Relaxed surfaces of PtY2Te2 (P-3m1)

Miller indices refer to the conventional cell with roughly a = 4.2 Å, c = 9.8 Å. A slab's termination, or an adsorbate's site, needn't be the most stable one. Unless it was free, the lattice is the bulk crystal's, which may come from another functional.

A (0001) slab (2 Pt, 4 Te and 4 Y atoms), relaxed in r2SCAN+rVV10:
10
Lattice="4.3172 0 0 -2.1586 3.7388 0 0 0 31.4693" pbc="T T F"
Te 0 2.493 7.652
Y 2.159 1.246 9.27
Pt 0 0 10.861
Y 0 2.493 12.444
Te 2.159 1.246 14.068
Te 0 2.493 17.401
Y 2.159 1.246 19.026
Pt 0 0 20.608
Y 0 2.493 22.199
Te 2.159 1.246 23.817
